Relaxed surfaces of In3Sb2Te (Immm)

Miller indices refer to the conventional cell with roughly a = 4.3 Å, b = 6.1 Å, c = 13.0 Å. A slab's termination, or an adsorbate's site, needn't be the most stable one. Unless it was free, the lattice is the bulk crystal's, which may come from another functional.

A (103) slab (15 In, 10 Sb and 5 Te atoms), relaxed in r2SCAN+rVV10:
30
Lattice="6.0916 0 0 -3.0458 9.1305 0 0 0 26.6091" pbc="T T F"
Sb 0 2.986 7.052
Sb 3.046 6.187 7.093
Te 0 9.116 7.199
In 0 6.031 7.286
In 0 0.021 7.428
In 3.046 3.103 7.358
In 0 2.991 10.051
In 3.046 6.121 10.064
In 3.046 0.078 10.314
Te 0 6.088 10.275
Sb 3.046 3.115 10.365
Sb 3.046 9.128 10.4
Sb 3.046 6.11 13.192
In 0 0.014 13.336
Te 0 3.086 13.305
In 3.046 3.086 13.305
In 0 6.158 13.273
Sb 3.046 0.062 13.417
Sb 3.046 3.056 16.244
Sb 0 6.174 16.209
Te 0 0.084 16.334
In 3.046 6.094 16.296
In 3.046 0.051 16.545
In 0 3.181 16.558
In 0 6.15 19.181
In 0 0.141 19.323
In 3.046 3.068 19.251
Te 3.046 6.186 19.41
Sb 0 9.115 19.516
Sb 0 3.186 19.557

A (010) slab (15 In, 10 Sb and 5 Te atoms), relaxed in r2SCAN+rVV10:
30
Lattice="4.2892 0 0 0 12.9572 0 0 0 26.5233" pbc="T T F"
Te 2.145 6.479 6.989
Sb 2.145 2.118 7.117
Sb 2.145 10.839 7.117
In 0 0 7.258
In 0 4.263 7.355
In 0 8.694 7.355
In 2.145 2.228 10.11
In 2.145 6.479 10.113
In 2.145 10.729 10.11
Te 0 0 10.258
Sb 0 4.382 10.325
Sb 0 8.575 10.325
In 0 0 13.262
Sb 2.145 2.112 13.262
In 0 4.278 13.262
Te 2.145 6.479 13.262
In 0 8.679 13.262
Sb 2.145 10.845 13.262
Sb 0 4.382 16.198
Sb 0 8.575 16.198
Te 0 0 16.265
In 2.145 2.228 16.413
In 2.145 6.479 16.41
In 2.145 10.729 16.413
In 0 4.263 19.169
In 0 8.694 19.169
In 0 0 19.265
Sb 2.145 2.118 19.407
Sb 2.145 10.839 19.407
Te 2.145 6.479 19.535

A (101) slab (12 In, 8 Sb and 4 Te atoms), relaxed in r2SCAN+rVV10:
24
Lattice="6.0916 0 0 -3.0458 6.8244 0 0 0 29.3037" pbc="T T F"
Sb 0 2.443 7.019
In 3.046 2.599 7.432
Te 0 6.677 8.531
In 0 0.13 8.717
In 0 3.822 9.624
Sb 3.046 4.25 9.881
In 3.046 1.363 11.217
Sb 0 1.42 11.382
Te 0 5.451 12.568
In 3.046 5.475 12.649
Sb 3.046 2.814 13.976
In 0 2.737 14.089
In 3.046 0.044 15.215
Sb 3.046 6.791 15.328
In 3.046 4.13 16.655
Te 0 4.154 16.736
Sb 3.046 1.361 17.921
In 0 1.418 18.087
Sb 3.046 5.355 19.422
In 0 5.783 19.679
In 3.046 2.651 20.587
Te 0 2.928 20.773
In 0 0.182 21.871
Sb 3.046 0.338 22.285

A (011) slab (18 In, 12 Sb and 6 Te atoms), relaxed in r2SCAN+rVV10 with the first 18 atoms held:
36
Lattice="7.4732 0 0 -2.4617 8.2175 0 0 0 30.8784" pbc="T T F"
In 5.039 3.748 11.735
In 3.809 7.857 11.735
Te 3.724 1.116 12.683
Te 2.493 5.224 12.683
In 1.178 2.592 13.63
In -0.053 6.7 13.63
Sb 6.176 4.089 14.543
Sb 4.945 8.198 14.543
In 4.965 1.488 15.439
In 3.735 5.596 15.439
Sb 2.524 2.995 16.335
Sb 1.293 7.104 16.335
In 1.28 0.383 17.248
In 0.049 4.492 17.248
Te 6.207 1.859 18.196
Te 4.976 5.968 18.196
In 3.661 3.335 19.143
In 2.43 7.444 19.143
Te 0.877 0.302 7.039
In 6.165 1.607 8.417
In 4.788 6.174 8.412
Sb 3.861 3.375 8.942
Sb 2.299 7.427 9.133
In 2.319 0.766 9.614
In 1.292 4.813 10.01
Sb 0.109 2.265 10.873
Sb -1.165 6.368 10.892
Sb 2.392 0.716 19.986
Sb 1.118 4.819 20.005
In -0.065 2.27 20.868
In -1.093 6.318 21.265
Sb 3.939 7.875 21.745
Sb 4.839 3.709 21.936
In 3.912 0.91 22.467
In 2.535 5.477 22.462
Te 0.35 6.782 23.839
